Relaxed surfaces of TeBe2Se (Cmmm)

Miller indices refer to the conventional cell with roughly a = 9.6 Å, b = 8.9 Å, c = 3.8 Å. A slab's termination, or an adsorbate's site, needn't be the most stable one. Unless it was free, the lattice is the bulk crystal's, which may come from another functional.

A (110) slab (8 Be, 4 Se and 4 Te atoms), relaxed in r2SCAN+rVV10:
16
Lattice="3.8372 0 0 0 6.553 0 0 0 24.9592" pbc="T T F"
Te 0 1.437 7.075
Be 0 5.76 7.727
Se 1.919 4.669 7.937
Be 1.919 2.332 8.179
Be 1.919 4.513 10.218
Se 1.919 2.296 10.447
Te 0 5.575 11.197
Be 0 1.501 11.281
Be 0 5.754 13.679
Te 0 1.68 13.762
Se 1.919 4.959 14.512
Be 1.919 2.742 14.741
Be 1.919 4.923 16.781
Se 1.919 2.586 17.023
Be 0 1.495 17.232
Te 0 5.818 17.884

A (110) slab (8 Be, 4 Se and 4 Te atoms), relaxed in r2SCAN+rVV10:
16
Lattice="3.8372 0 0 0 6.553 0 0 0 25.3113" pbc="T T F"
Se 1.919 2.159 7.191
Be 1.919 4.183 7.726
Be 0 1.508 8.138
Te 0 5.481 8.098
Te 0 1.702 10.63
Be 0 5.803 10.598
Se 1.919 4.979 11.433
Be 1.919 2.724 11.626
Be 1.919 4.881 13.685
Se 1.919 2.627 13.878
Be 0 1.803 14.713
Te 0 5.904 14.681
Te 0 2.125 17.213
Be 0 6.097 17.173
Be 1.919 3.422 17.585
Se 1.919 5.446 18.12

A (331) slab (24 Be, 12 Se and 12 Te atoms), relaxed in r2SCAN+rVV10:
48
Lattice="6.553 0 0 0.3509 13.2414 0 0 0 24.0529" pbc="T T F"
Te 1.4 10.48 6.993
Se 1.885 4.028 7.164
Te 5.216 6.12 7.191
Se 4.626 12.83 7.28
Be 5.736 11.03 7.636
Be 3.936 4.239 7.712
Be 2.572 12.387 7.724
Be 0.904 5.792 7.895
Te 1.02 0.711 9.035
Be 5.07 0.679 9.024
Be 2.051 2.904 9.079
Be 4.184 7.168 9.105
Se 1.916 7.335 9.074
Be 1.094 9.44 9.217
Se 4.308 2.8 9.308
Te 5.165 9.388 9.311
Te 1.028 4.046 10.942
Be 5.109 4.052 10.985
Be 2.074 6.218 11.034
Se 1.902 10.659 10.957
Se 4.316 6.139 11.14
Be 4.151 10.565 11.145
Te 5.174 12.736 11.208
Be 1.092 12.751 11.205
Te 1.028 7.382 12.845
Be 5.11 7.367 12.848
Se 1.535 0.738 12.913
Be 2.051 9.553 12.908
Be 3.777 0.659 13.018
Be 0.742 2.824 13.068
Te 4.823 2.831 13.111
Se 4.3 9.459 13.096
Se 1.543 4.077 14.745
Te 1.037 10.729 14.742
Be 5.108 10.677 14.836
Be 2.018 12.95 14.948
Be 3.8 3.973 14.974
Be 0.782 6.198 15.029
Te 4.831 6.166 15.018
Se 4.286 12.783 14.979
Be 4.947 1.084 16.158
Be 1.915 2.638 16.341
Be 3.63 7.731 16.329
Be 0.466 9.087 16.417
Se 1.576 7.288 16.773
Te 0.635 0.756 16.862
Se 3.966 2.849 16.889
Te 4.802 9.638 17.06

A (001) slab (12 Be, 6 Se and 6 Te atoms), relaxed in r2SCAN+rVV10 with the first 8 atoms held:
24
Lattice="6.553 0 0 -0.3509 6.5436 0 0 0 23.853" pbc="T T F"
Se 1.935 2.041 10.967
Be 4.175 2.254 10.967
Be 2.027 4.29 10.967
Se 4.267 4.502 10.967
Be 1.132 1.194 12.886
Te 5.213 1.27 12.886
Te 0.989 5.274 12.886
Be 5.07 5.35 12.886
Se 1.909 2.015 7.097
Se 4.293 4.529 7.097
Be 3.955 2.463 7.503
Be 2.247 4.081 7.503
Be 1.176 1.241 9.023
Te 5.243 1.241 9.031
Te 0.959 5.302 9.031
Be 5.026 5.303 9.023
Se 1.953 2.06 14.777
Se 4.249 4.483 14.777
Be 4.228 2.203 14.889
Be 1.974 4.34 14.889
Be 0.86 0.908 16.257
Be 5.342 5.636 16.257
Te 5.176 1.305 16.921
Te 1.026 5.239 16.921

A (221) slab (20 Be, 10 Se and 10 Te atoms), relaxed in r2SCAN+rVV10:
40
Lattice="6.553 0 0 0.3509 10.0854 0 0 0 26.0914" pbc="T T F"
Se 1.921 0.136 7.162
Te 5.25 2.194 7.569
Be 3.963 0.262 7.757
Te 1.407 6.522 8.126
Be 0.94 1.74 8.191
Be 2.299 8.676 8.783
Be 5.792 6.843 8.882
Se 4.604 8.646 9.102
Be 4.21 2.87 9.64
Se 1.949 3.071 9.6
Be 1.14 5.125 10.132
Te 5.206 4.998 10.285
Te 1.355 9.552 10.846
Be 5.44 9.564 10.974
Be 2.05 1.595 11.309
Se 4.288 1.494 11.464
Se 1.938 5.972 12.079
Be 4.172 5.83 12.294
Be 1.133 7.959 12.73
Te 5.215 7.929 12.806
Te 0.987 2.425 13.285
Be 5.069 2.395 13.362
Be 2.03 4.524 13.798
Se 4.264 4.382 14.013
Se 1.915 8.86 14.628
Be 4.152 8.759 14.782
Be 0.762 0.79 15.117
Te 4.847 0.802 15.246
Te 0.996 5.356 15.806
Be 5.062 5.229 15.959
Se 4.253 7.283 16.491
Be 1.992 7.484 16.451
Se 1.598 1.708 16.99
Be 0.41 3.511 17.209
Be 3.903 1.678 17.309
Be 5.262 8.614 17.9
Te 4.795 3.832 17.965
Be 1.888 0.007 18.334
Te 0.952 8.16 18.523
Se 3.93 0.133 18.929
